Relaxed structures from a DFT study of N(CH3)2 adsorbed on Si-terminated tetragonal MoSi2(112) precovered with 14.5 Si per nm²

They can include metastable forms and reference structures, such as a clean host or a free molecule. Learned potentials proposed many of the starting structures, and made any amorphous part.

A slab (Mo32Si104), relaxed in rev-vdW-DF2 with the first 64 atoms held:
136
Lattice="12.8556 0 0 -0.0108 12.8556 0 0 0 25" pbc="T T F"
Si 0.033 0.033 6
Si 6.461 0.033 6
Si 3.244 3.247 6
Si 9.672 3.247 6
Si 0.028 6.461 6
Si 6.456 6.461 6
Si 3.239 9.675 6
Si 9.667 9.675 6
Si 4.03 0.817 6.673
Si 10.458 0.817 6.673
Si 0.814 4.031 6.673
Si 7.242 4.031 6.673
Si 4.025 7.245 6.673
Si 10.453 7.245 6.673
Si 0.808 10.459 6.673
Si 7.236 10.459 6.673
Mo 1.63 1.631 7.321
Mo 8.058 1.631 7.321
Mo 4.841 4.845 7.321
Mo 11.269 4.845 7.321
Mo 1.624 8.059 7.321
Mo 8.052 8.059 7.321
Mo 4.836 11.273 7.321
Mo 11.263 11.273 7.321
Si 5.657 2.445 7.968
Si 12.085 2.445 7.968
Si 2.44 5.659 7.968
Si 8.868 5.659 7.968
Si 5.652 8.873 7.968
Si 12.079 8.873 7.968
Si 2.435 12.087 7.968
Si 8.863 12.087 7.968
Si 0.015 0.015 8.641
Si 6.443 0.015 8.641
Si 3.226 3.229 8.641
Si 9.654 3.229 8.641
Si 0.01 6.443 8.641
Si 6.438 6.443 8.641
Si 3.221 9.657 8.641
Si 9.649 9.657 8.641
Mo 4.042 0.829 9.289
Mo 10.47 0.829 9.289
Mo 0.826 4.043 9.289
Mo 7.253 4.043 9.289
Mo 4.037 7.257 9.289
Mo 10.465 7.257 9.289
Mo 0.82 10.471 9.289
Mo 7.248 10.471 9.289
Si 1.642 1.643 9.937
Si 8.069 1.643 9.937
Si 4.853 4.857 9.937
Si 11.281 4.857 9.937
Si 1.636 8.071 9.937
Si 8.064 8.071 9.937
Si 4.847 11.285 9.937
Si 11.275 11.285 9.937
Si 5.639 2.427 10.609
Si 12.066 2.427 10.609
Si 2.422 5.641 10.609
Si 8.85 5.641 10.609
Si 5.633 8.855 10.609
Si 12.061 8.855 10.609
Si 2.417 12.069 10.609
Si 8.845 12.069 10.609
Mo 6.444 6.443 11.229
Mo 0.027 0.025 11.255
Mo 6.45 0.024 11.3
Mo 3.226 3.235 11.332
Mo 9.657 3.233 11.27
Mo 0.021 6.44 11.282
Mo 3.245 9.676 11.287
Mo 9.649 9.653 11.329
Si 4.06 0.831 11.919
Si 10.477 0.824 11.884
Si 0.82 4.039 11.879
Si 7.268 4.046 11.867
Si 10.473 7.237 11.901
Si 4.045 7.271 11.894
Si 7.262 10.45 11.919
Si 0.813 10.543 12.043
Si 1.593 1.582 12.495
Si 8.052 1.607 12.542
Si 4.835 4.848 12.546
Si 7.999 7.969 12.506
Si 1.601 8.072 12.546
Si 11.269 4.827 12.646
Si 4.872 11.232 12.616
Si 11.294 11.254 12.584
Mo 12.031 2.405 13.225
Mo 8.865 5.606 13.218
Mo 2.4 5.679 13.216
Mo 5.686 8.783 13.232
Mo 12.029 8.788 13.209
Mo 8.815 12.072 13.187
Mo 5.673 2.456 13.266
Mo 2.5 12.089 13.272
Si 9.639 3.226 13.831
Si 3.227 9.646 13.824
Si 6.496 0.053 13.917
Si 0.008 6.459 13.895
Si 9.695 9.791 13.944
Si 3.143 3.389 13.977
Si 6.878 4.52 14.342
Si 10.902 0.324 14.392
Si 4.484 6.762 14.379
Si 0.621 4.068 14.502
Si 10.322 7.253 14.483
Si 0.682 0.684 14.558
Si 4.115 0.796 14.566
Si 7.176 10.403 14.639
Si 7.225 7.109 14.757
Si 1.092 8.89 14.961
Si 7.64 2.188 15.13
Si 1.328 11.207 15.493
Si 4.799 3.387 15.644
Si 2.082 6.806 15.608
Si 11.499 9.797 15.622
Si 4.869 9.128 15.654
Si 8.61 12.85 15.702
Si 11.271 2.824 15.769
Si 9.568 4.846 15.813
Si 3.603 11.222 15.757
Si 2.105 2.122 15.899
Si 8.683 8.737 15.914
Si 12.057 12.075 16.177
Si 5.806 5.582 16.272
Si 0.106 5.793 16.4
Si 5.484 12.472 16.364
Si 7.567 3.981 16.842
Si 10.802 6.689 16.756
Si 0.42 3.56 16.949
Si 10.494 0.867 17.001
Si 4.167 1.528 17.019
Si 4.099 7.199 16.953
Si 7.359 11.063 16.966
Si 10.394 8.895 17.63

A slab (Mo32Si104), relaxed in rev-vdW-DF2 with the first 64 atoms held:
136
Lattice="12.8556 0 0 -0.0108 12.8556 0 0 0 25" pbc="T T F"
Si 0.033 0.033 6
Si 6.461 0.033 6
Si 3.244 3.247 6
Si 9.672 3.247 6
Si 0.028 6.461 6
Si 6.456 6.461 6
Si 3.239 9.675 6
Si 9.667 9.675 6
Si 4.03 0.817 6.673
Si 10.458 0.817 6.673
Si 0.814 4.031 6.673
Si 7.242 4.031 6.673
Si 4.025 7.245 6.673
Si 10.453 7.245 6.673
Si 0.808 10.459 6.673
Si 7.236 10.459 6.673
Mo 1.63 1.631 7.321
Mo 8.058 1.631 7.321
Mo 4.841 4.845 7.321
Mo 11.269 4.845 7.321
Mo 1.624 8.059 7.321
Mo 8.052 8.059 7.321
Mo 4.836 11.273 7.321
Mo 11.263 11.273 7.321
Si 5.657 2.445 7.968
Si 12.085 2.445 7.968
Si 2.44 5.659 7.968
Si 8.868 5.659 7.968
Si 5.652 8.873 7.968
Si 12.079 8.873 7.968
Si 2.435 12.087 7.968
Si 8.863 12.087 7.968
Si 0.015 0.015 8.641
Si 6.443 0.015 8.641
Si 3.226 3.229 8.641
Si 9.654 3.229 8.641
Si 0.01 6.443 8.641
Si 6.438 6.443 8.641
Si 3.221 9.657 8.641
Si 9.649 9.657 8.641
Mo 4.042 0.829 9.289
Mo 10.47 0.829 9.289
Mo 0.826 4.043 9.289
Mo 7.253 4.043 9.289
Mo 4.037 7.257 9.289
Mo 10.465 7.257 9.289
Mo 0.82 10.471 9.289
Mo 7.248 10.471 9.289
Si 1.642 1.643 9.937
Si 8.069 1.643 9.937
Si 4.853 4.857 9.937
Si 11.281 4.857 9.937
Si 1.636 8.071 9.937
Si 8.064 8.071 9.937
Si 4.847 11.285 9.937
Si 11.275 11.285 9.937
Si 5.639 2.427 10.609
Si 12.066 2.427 10.609
Si 2.422 5.641 10.609
Si 8.85 5.641 10.609
Si 5.633 8.855 10.609
Si 12.061 8.855 10.609
Si 2.417 12.069 10.609
Si 8.845 12.069 10.609
Mo 9.675 3.254 11.24
Mo 0.026 0.002 11.342
Mo 6.441 0.036 11.266
Mo 3.236 3.236 11.302
Mo 6.458 6.44 11.318
Mo 0.023 6.46 11.257
Mo 3.223 9.665 11.291
Mo 9.648 9.66 11.305
Si 4.031 0.838 11.909
Si 0.822 4.014 11.869
Si 7.252 4.028 11.856
Si 4.036 7.246 11.866
Si 10.456 7.261 11.895
Si 0.824 10.453 11.865
Si 7.222 10.474 11.933
Si 10.463 0.832 11.995
Si 1.608 1.64 12.536
Si 1.625 8.022 12.517
Si 8.027 8.054 12.536
Si 8.058 1.629 12.64
Si 4.837 4.829 12.605
Si 11.286 4.844 12.636
Si 11.203 11.275 12.564
Si 4.848 11.266 12.67
Mo 12.087 2.455 13.197
Mo 2.416 5.628 13.189
Mo 8.895 5.625 13.244
Mo 5.564 8.815 13.203
Mo 12.112 8.822 13.246
Mo 8.8 12.06 13.217
Mo 5.654 2.443 13.264
Mo 2.389 12.068 13.294
Si 9.614 3.188 13.711
Si 6.472 0.031 13.802
Si 0.041 6.516 13.796
Si 3.153 3.295 13.93
Si 3.18 9.613 13.859
Si 9.61 9.799 13.922
Si 0.006 0.201 14.006
Si 6.645 6.585 14.126
Si 7.244 4.087 14.425
Si 0.498 4.332 14.425
Si 4.207 6.935 14.439
Si 0.45 10.736 14.421
Si 4.29 0.344 14.596
Si 10.601 7.059 14.622
Si 7.146 10.172 14.7
Si 2.043 1.354 15.089
Si 1.163 8.511 15.154
Si 9.988 0.129 15.302
Si 8.338 8.018 15.284
Si 10.667 2.382 15.622
Si 11.162 9.594 15.607
Si 6.747 2.087 15.703
Si 4.676 3.333 15.737
Si 2.066 6.339 15.749
Si 9.574 4.619 15.813
Si 4.857 9.328 15.764
Si 2.982 11.125 15.8
Si 7.734 12.664 15.917
Si 0.139 2.581 16.023
Si 5.716 5.505 16.216
Si 12.013 11.872 16.153
Si 11.295 5.994 16.637
Si 4.786 12.279 16.789
Si 4.09 7.197 16.909
Si 0.971 10.351 16.879
Si 3.643 1.479 16.953
Si 7.53 4.062 16.96
Si 0.534 4.854 16.977
Si 10.083 8.005 17.066
Si 6.686 10.771 17.101

A slab (Mo32Si104), relaxed in rev-vdW-DF2 with the first 64 atoms held:
136
Lattice="12.8556 0 0 -0.0108 12.8556 0 0 0 25" pbc="T T F"
Si 0.033 0.033 6
Si 6.461 0.033 6
Si 3.244 3.247 6
Si 9.672 3.247 6
Si 0.028 6.461 6
Si 6.456 6.461 6
Si 3.239 9.675 6
Si 9.667 9.675 6
Si 4.03 0.817 6.673
Si 10.458 0.817 6.673
Si 0.814 4.031 6.673
Si 7.242 4.031 6.673
Si 4.025 7.245 6.673
Si 10.453 7.245 6.673
Si 0.808 10.459 6.673
Si 7.236 10.459 6.673
Mo 1.63 1.631 7.321
Mo 8.058 1.631 7.321
Mo 4.841 4.845 7.321
Mo 11.269 4.845 7.321
Mo 1.624 8.059 7.321
Mo 8.052 8.059 7.321
Mo 4.836 11.273 7.321
Mo 11.263 11.273 7.321
Si 5.657 2.445 7.968
Si 12.085 2.445 7.968
Si 2.44 5.659 7.968
Si 8.868 5.659 7.968
Si 5.652 8.873 7.968
Si 12.079 8.873 7.968
Si 2.435 12.087 7.968
Si 8.863 12.087 7.968
Si 0.015 0.015 8.641
Si 6.443 0.015 8.641
Si 3.226 3.229 8.641
Si 9.654 3.229 8.641
Si 0.01 6.443 8.641
Si 6.438 6.443 8.641
Si 3.221 9.657 8.641
Si 9.649 9.657 8.641
Mo 4.042 0.829 9.289
Mo 10.47 0.829 9.289
Mo 0.826 4.043 9.289
Mo 7.253 4.043 9.289
Mo 4.037 7.257 9.289
Mo 10.465 7.257 9.289
Mo 0.82 10.471 9.289
Mo 7.248 10.471 9.289
Si 1.642 1.643 9.937
Si 8.069 1.643 9.937
Si 4.853 4.857 9.937
Si 11.281 4.857 9.937
Si 1.636 8.071 9.937
Si 8.064 8.071 9.937
Si 4.847 11.285 9.937
Si 11.275 11.285 9.937
Si 5.639 2.427 10.609
Si 12.066 2.427 10.609
Si 2.422 5.641 10.609
Si 8.85 5.641 10.609
Si 5.633 8.855 10.609
Si 12.061 8.855 10.609
Si 2.417 12.069 10.609
Si 8.845 12.069 10.609
Mo 6.448 6.433 11.245
Mo 0.029 0.022 11.323
Mo 6.443 0.013 11.288
Mo 3.233 3.241 11.297
Mo 9.666 3.246 11.277
Mo 0.028 6.452 11.284
Mo 3.233 9.669 11.299
Mo 9.653 9.665 11.334
Si 7.276 4.039 11.84
Si 4.027 0.834 11.907
Si 10.454 0.851 11.887
Si 0.841 4.028 11.921
Si 4.054 7.263 11.91
Si 10.458 7.281 11.92
Si 7.245 10.447 11.869
Si 0.84 10.461 11.921
Si 8.043 1.642 12.542
Si 4.784 4.848 12.539
Si 1.643 8.034 12.476
Si 7.988 7.996 12.528
Si 1.663 1.617 12.551
Si 11.245 4.817 12.612
Si 4.842 11.214 12.63
Si 11.247 11.257 12.579
Mo 5.66 2.394 13.206
Mo 5.662 8.781 13.223
Mo 8.8 12.114 13.212
Mo 12.077 2.396 13.267
Mo 2.405 5.649 13.258
Mo 8.862 5.68 13.255
Mo 12.131 8.892 13.299
Mo 2.417 12.048 13.263
Si 6.507 0.032 13.836
Si 12.753 6.452 13.808
Si 0.057 0 13.9
Si 9.572 3.264 13.859
Si 3.228 3.36 14.029
Si 3.3 9.748 14.04
Si 9.575 9.821 13.971
Si 6.689 4.678 14.166
Si 4.512 6.75 14.419
Si 4.269 0.52 14.531
Si 10.607 0.526 14.511
Si 7.133 10.409 14.482
Si 0.462 4.254 14.62
Si 10.496 7.176 14.635
Si 0.82 10.512 14.741
Si 7.244 7.238 14.786
Si 1.477 8.142 14.869
Si 1.354 2.022 14.989
Si 7.455 2.397 15.073
Si 11.251 9.913 15.599
Si 8.321 0.276 15.71
Si 11.167 2.884 15.73
Si 4.866 2.888 15.761
Si 9.471 4.797 15.79
Si 4.751 9.073 15.788
Si 2.194 6.118 15.887
Si 2.263 12.839 15.902
Si 8.58 8.777 16.007
Si 6.008 5.749 16.247
Si 11.958 12.073 16.316
Si 6.12 12.329 16.345
Si 11.446 5.933 16.543
Si 7.428 3.973 16.943
Si 4.147 7.028 16.95
Si 6.627 10.109 16.881
Si 4.278 0.876 17.004
Si 10.365 0.907 16.976
Si 0.526 4.584 16.993
Si 10.595 8.103 17.024
Si 1.12 11.094 17.098

A slab (C2H6Mo32NSi104), relaxed in rev-vdW-DF2 with the first 64 atoms held:
145
Lattice="12.8556 0 0 -0.0108 12.8556 0 0 0 27.5" pbc="T T F"
Si 0.033 0.033 6
Si 6.461 0.033 6
Si 3.244 3.247 6
Si 9.672 3.247 6
Si 0.028 6.461 6
Si 6.456 6.461 6
Si 3.239 9.675 6
Si 9.667 9.675 6
Si 4.03 0.817 6.673
Si 10.458 0.817 6.673
Si 0.814 4.031 6.673
Si 7.242 4.031 6.673
Si 4.025 7.245 6.673
Si 10.453 7.245 6.673
Si 0.808 10.459 6.673
Si 7.236 10.459 6.673
Mo 1.63 1.631 7.321
Mo 8.058 1.631 7.321
Mo 4.841 4.845 7.321
Mo 11.269 4.845 7.321
Mo 1.624 8.059 7.321
Mo 8.052 8.059 7.321
Mo 4.836 11.273 7.321
Mo 11.263 11.273 7.321
Si 5.657 2.445 7.968
Si 12.085 2.445 7.968
Si 2.44 5.659 7.968
Si 8.868 5.659 7.968
Si 5.652 8.873 7.968
Si 12.079 8.873 7.968
Si 2.435 12.087 7.968
Si 8.863 12.087 7.968
Si 0.015 0.015 8.641
Si 6.443 0.015 8.641
Si 3.226 3.229 8.641
Si 9.654 3.229 8.641
Si 0.01 6.443 8.641
Si 6.438 6.443 8.641
Si 3.221 9.657 8.641
Si 9.649 9.657 8.641
Mo 4.042 0.829 9.289
Mo 10.47 0.829 9.289
Mo 0.826 4.043 9.289
Mo 7.253 4.043 9.289
Mo 4.037 7.257 9.289
Mo 10.465 7.257 9.289
Mo 0.82 10.471 9.289
Mo 7.248 10.471 9.289
Si 1.642 1.643 9.937
Si 8.069 1.643 9.937
Si 4.853 4.857 9.937
Si 11.281 4.857 9.937
Si 1.636 8.071 9.937
Si 8.064 8.071 9.937
Si 4.847 11.285 9.937
Si 11.275 11.285 9.937
Si 5.639 2.427 10.609
Si 12.066 2.427 10.609
Si 2.422 5.641 10.609
Si 8.85 5.641 10.609
Si 5.633 8.855 10.609
Si 12.061 8.855 10.609
Si 2.417 12.069 10.609
Si 8.845 12.069 10.609
Mo 6.461 6.449 11.208
Mo 0.031 0.012 11.316
Mo 6.445 0.017 11.29
Mo 3.238 3.243 11.3
Mo 9.657 3.243 11.293
Mo 0.014 6.448 11.307
Mo 3.235 9.663 11.29
Mo 9.655 9.66 11.325
Si 4.037 0.846 11.912
Si 10.453 0.845 11.886
Si 0.841 4.026 11.915
Si 7.251 4.067 11.898
Si 4.056 7.251 11.921
Si 10.459 7.266 11.904
Si 0.844 10.451 11.918
Si 7.247 10.455 11.863
Si 8.027 1.645 12.538
Si 1.644 8.033 12.469
Si 7.998 8.006 12.479
Si 1.677 1.595 12.55
Si 4.811 4.842 12.56
Si 11.252 4.808 12.606
Si 4.845 11.217 12.619
Si 11.25 11.253 12.578
Mo 5.662 2.389 13.243
Mo 2.355 5.655 13.249
Mo 5.668 8.819 13.2
Mo 8.804 12.096 13.213
Mo 12.101 2.37 13.251
Mo 8.867 5.678 13.279
Mo 12.12 8.894 13.29
Mo 2.426 12.014 13.257
Si 6.537 0.044 13.853
Si 9.586 3.233 13.854
Si 12.725 6.469 13.879
Si 0.063 12.824 13.889
Si 3.197 3.369 14.04
Si 3.33 9.689 14.018
Si 9.592 9.807 13.964
Si 6.585 4.898 14.289
Si 4.699 6.663 14.35
Si 4.284 0.439 14.501
Si 10.633 0.488 14.501
Si 7.119 10.416 14.491
Si 0.505 4.223 14.599
Si 10.398 7.304 14.582
Si 7.281 7.333 14.682
Si 0.864 10.446 14.736
Si 1.552 8.033 14.875
Si 1.354 2 14.991
Si 7.54 2.414 15.076
Si 11.252 9.89 15.626
Si 8.355 0.275 15.711
Si 11.242 2.826 15.705
Si 9.736 4.868 15.676
Si 4.756 2.897 15.752
Si 4.817 8.999 15.805
Si 2.339 5.998 15.883
Si 2.274 12.823 15.879
Si 8.617 8.8 16.076
Si 11.743 5.971 16.34
Si 11.998 12.042 16.307
Si 6.145 12.334 16.348
Si 5.839 4.914 16.55
Si 4.382 6.812 16.792
Si 7.938 3.992 16.926
Si 6.642 10.112 16.901
Si 4.278 0.88 16.983
Si 10.41 0.874 16.964
Si 0.656 4.482 16.984
Si 10.661 8.021 17.011
Si 1.166 11.062 17.081
N 8.461 3.273 18.407
H 10.295 4.317 18.515
H 6.679 2.153 18.581
C 9.661 3.665 19.132
C 7.575 2.403 19.169
H 8.089 1.458 19.428
H 10.257 2.777 19.412
H 7.247 2.885 20.109
H 9.403 4.213 20.058

A slab (C2H6Mo32NSi104), relaxed in rev-vdW-DF2 with the first 64 atoms held:
145
Lattice="12.8556 0 0 -0.0108 12.8556 0 0 0 27.5" pbc="T T F"
Si 0.033 0.033 6
Si 6.461 0.033 6
Si 3.244 3.247 6
Si 9.672 3.247 6
Si 0.028 6.461 6
Si 6.456 6.461 6
Si 3.239 9.675 6
Si 9.667 9.675 6
Si 4.03 0.817 6.673
Si 10.458 0.817 6.673
Si 0.814 4.031 6.673
Si 7.242 4.031 6.673
Si 4.025 7.245 6.673
Si 10.453 7.245 6.673
Si 0.808 10.459 6.673
Si 7.236 10.459 6.673
Mo 1.63 1.631 7.321
Mo 8.058 1.631 7.321
Mo 4.841 4.845 7.321
Mo 11.269 4.845 7.321
Mo 1.624 8.059 7.321
Mo 8.052 8.059 7.321
Mo 4.836 11.273 7.321
Mo 11.263 11.273 7.321
Si 5.657 2.445 7.968
Si 12.085 2.445 7.968
Si 2.44 5.659 7.968
Si 8.868 5.659 7.968
Si 5.652 8.873 7.968
Si 12.079 8.873 7.968
Si 2.435 12.087 7.968
Si 8.863 12.087 7.968
Si 0.015 0.015 8.641
Si 6.443 0.015 8.641
Si 3.226 3.229 8.641
Si 9.654 3.229 8.641
Si 0.01 6.443 8.641
Si 6.438 6.443 8.641
Si 3.221 9.657 8.641
Si 9.649 9.657 8.641
Mo 4.042 0.829 9.289
Mo 10.47 0.829 9.289
Mo 0.826 4.043 9.289
Mo 7.253 4.043 9.289
Mo 4.037 7.257 9.289
Mo 10.465 7.257 9.289
Mo 0.82 10.471 9.289
Mo 7.248 10.471 9.289
Si 1.642 1.643 9.937
Si 8.069 1.643 9.937
Si 4.853 4.857 9.937
Si 11.281 4.857 9.937
Si 1.636 8.071 9.937
Si 8.064 8.071 9.937
Si 4.847 11.285 9.937
Si 11.275 11.285 9.937
Si 5.639 2.427 10.609
Si 12.066 2.427 10.609
Si 2.422 5.641 10.609
Si 8.85 5.641 10.609
Si 5.633 8.855 10.609
Si 12.061 8.855 10.609
Si 2.417 12.069 10.609
Si 8.845 12.069 10.609
Mo 6.451 6.432 11.248
Mo 0.025 0.02 11.33
Mo 6.445 0.015 11.283
Mo 3.237 3.237 11.297
Mo 9.652 3.241 11.27
Mo 0.027 6.462 11.281
Mo 3.24 9.674 11.293
Mo 9.66 9.656 11.343
Si 7.273 4.031 11.829
Si 4.015 0.833 11.902
Si 10.456 0.853 11.894
Si 4.053 7.268 11.909
Si 10.465 7.279 11.915
Si 7.254 10.441 11.866
Si 0.844 10.456 11.925
Si 0.855 4.029 11.983
Si 8.033 1.631 12.523
Si 4.796 4.838 12.514
Si 1.656 8.038 12.494
Si 8.006 7.991 12.528
Si 1.66 1.638 12.591
Si 11.234 4.832 12.626
Si 4.853 11.202 12.624
Si 11.262 11.234 12.591
Mo 5.627 2.39 13.211
Mo 12.026 2.405 13.247
Mo 2.475 5.664 13.224
Mo 8.845 5.662 13.238
Mo 5.693 8.784 13.217
Mo 2.422 12.042 13.242
Mo 8.8 12.106 13.212
Mo 12.134 8.852 13.327
Si 6.508 0.023 13.813
Si 9.509 3.274 13.822
Si 0.087 6.268 13.801
Si 0.105 0.057 13.911
Si 3.261 3.409 14.049
Si 3.287 9.766 14.04
Si 9.616 9.82 13.983
Si 6.665 4.712 14.135
Si 4.567 6.753 14.388
Si 4.271 0.484 14.524
Si 10.627 0.474 14.497
Si 10.747 6.871 14.477
Si 7.183 10.378 14.483
Si 0.794 10.551 14.728
Si 7.348 7.287 14.815
Si 1.45 8.275 14.87
Si 1.418 2.107 15.037
Si 7.447 2.401 15.029
Si 12.846 3.925 15.152
Si 8.305 0.28 15.683
Si 4.752 9.068 15.743
Si 11.25 9.79 15.698
Si 4.923 2.826 15.796
Si 10.847 2.845 15.805
Si 2.209 6.261 15.78
Si 2.235 -0.001 15.86
Si 9.324 4.858 15.852
Si 8.607 8.838 16.115
Si 6.023 5.838 16.228
Si 11.907 12.022 16.264
Si 6.129 12.316 16.333
Si 10.895 6.479 16.789
Si 7.258 3.942 16.943
Si 0.226 5.486 16.923
Si 6.599 10.099 16.861
Si 4.281 0.821 17.011
Si 10.299 0.826 17.017
Si 4.138 7.076 16.958
Si 1.084 11.12 17.094
Si 10.411 8.655 17.685
H 2.585 4.332 17.94
H 1.65 2.934 18.539
N 0.584 4.775 18.457
C 1.815 4.024 18.663
H 11.514 5.08 19.265
H 12.099 3.396 19.368
C 12.405 4.458 19.432
H 2.205 4.198 19.68
H 12.775 4.648 20.454

A slab (C2H6Mo32NSi104), relaxed in rev-vdW-DF2 with the first 64 atoms held:
145
Lattice="12.8556 0 0 -0.0108 12.8556 0 0 0 27.5" pbc="T T F"
Si 0.033 0.033 6
Si 6.461 0.033 6
Si 3.244 3.247 6
Si 9.672 3.247 6
Si 0.028 6.461 6
Si 6.456 6.461 6
Si 3.239 9.675 6
Si 9.667 9.675 6
Si 4.03 0.817 6.673
Si 10.458 0.817 6.673
Si 0.814 4.031 6.673
Si 7.242 4.031 6.673
Si 4.025 7.245 6.673
Si 10.453 7.245 6.673
Si 0.808 10.459 6.673
Si 7.236 10.459 6.673
Mo 1.63 1.631 7.321
Mo 8.058 1.631 7.321
Mo 4.841 4.845 7.321
Mo 11.269 4.845 7.321
Mo 1.624 8.059 7.321
Mo 8.052 8.059 7.321
Mo 4.836 11.273 7.321
Mo 11.263 11.273 7.321
Si 5.657 2.445 7.968
Si 12.085 2.445 7.968
Si 2.44 5.659 7.968
Si 8.868 5.659 7.968
Si 5.652 8.873 7.968
Si 12.079 8.873 7.968
Si 2.435 12.087 7.968
Si 8.863 12.087 7.968
Si 0.015 0.015 8.641
Si 6.443 0.015 8.641
Si 3.226 3.229 8.641
Si 9.654 3.229 8.641
Si 0.01 6.443 8.641
Si 6.438 6.443 8.641
Si 3.221 9.657 8.641
Si 9.649 9.657 8.641
Mo 4.042 0.829 9.289
Mo 10.47 0.829 9.289
Mo 0.826 4.043 9.289
Mo 7.253 4.043 9.289
Mo 4.037 7.257 9.289
Mo 10.465 7.257 9.289
Mo 0.82 10.471 9.289
Mo 7.248 10.471 9.289
Si 1.642 1.643 9.937
Si 8.069 1.643 9.937
Si 4.853 4.857 9.937
Si 11.281 4.857 9.937
Si 1.636 8.071 9.937
Si 8.064 8.071 9.937
Si 4.847 11.285 9.937
Si 11.275 11.285 9.937
Si 5.639 2.427 10.609
Si 12.066 2.427 10.609
Si 2.422 5.641 10.609
Si 8.85 5.641 10.609
Si 5.633 8.855 10.609
Si 12.061 8.855 10.609
Si 2.417 12.069 10.609
Si 8.845 12.069 10.609
Mo 6.451 6.432 11.249
Mo 0.025 0.02 11.331
Mo 6.445 0.015 11.283
Mo 3.237 3.237 11.297
Mo 9.652 3.241 11.27
Mo 0.027 6.462 11.281
Mo 3.24 9.674 11.293
Mo 9.66 9.656 11.343
Si 7.273 4.03 11.829
Si 4.015 0.832 11.903
Si 10.456 0.853 11.894
Si 4.053 7.269 11.909
Si 10.465 7.279 11.915
Si 7.253 10.441 11.866
Si 0.844 10.456 11.925
Si 0.854 4.029 11.983
Si 8.033 1.631 12.523
Si 4.795 4.839 12.514
Si 1.656 8.037 12.493
Si 8.006 7.991 12.528
Si 1.66 1.638 12.592
Si 11.233 4.832 12.626
Si 4.853 11.202 12.624
Si 11.263 11.234 12.592
Mo 5.627 2.39 13.211
Mo 12.025 2.406 13.247
Mo 2.475 5.664 13.224
Mo 8.845 5.662 13.238
Mo 5.693 8.784 13.217
Mo 2.422 12.042 13.242
Mo 8.8 12.106 13.212
Mo 12.134 8.852 13.327
Si 6.508 0.023 13.814
Si 9.509 3.274 13.822
Si 0.087 6.268 13.8
Si 0.105 0.057 13.912
Si 3.26 3.409 14.048
Si 3.287 9.766 14.041
Si 9.617 9.821 13.983
Si 6.662 4.715 14.132
Si 4.567 6.753 14.389
Si 4.271 0.484 14.524
Si 10.626 0.475 14.496
Si 10.747 6.871 14.477
Si 7.183 10.378 14.483
Si 0.795 10.551 14.728
Si 7.347 7.286 14.816
Si 1.45 8.274 14.869
Si 1.417 2.107 15.039
Si 7.448 2.403 15.029
Si 12.844 3.924 15.153
Si 8.306 0.281 15.682
Si 4.751 9.067 15.744
Si 11.251 9.788 15.698
Si 4.924 2.827 15.796
Si 10.847 2.844 15.806
Si 2.209 6.26 15.78
Si 9.322 4.856 15.852
Si 2.225 12.854 15.86
Si 8.607 8.837 16.115
Si 6.023 5.836 16.229
Si 11.908 12.021 16.263
Si 6.131 12.317 16.334
Si 10.893 6.478 16.789
Si 7.257 3.94 16.947
Si 0.225 5.487 16.923
Si 6.6 10.099 16.859
Si 4.282 0.821 17.011
Si 10.3 0.825 17.017
Si 4.137 7.075 16.958
Si 1.085 11.12 17.095
Si 10.411 8.654 17.685
H 2.578 4.315 17.929
H 1.635 2.93 18.543
N 0.585 4.78 18.458
C 1.81 4.019 18.66
H 11.524 5.11 19.28
H 12.094 3.42 19.391
C 12.41 4.48 19.443
H 2.211 4.195 19.672
H 12.791 4.674 20.461
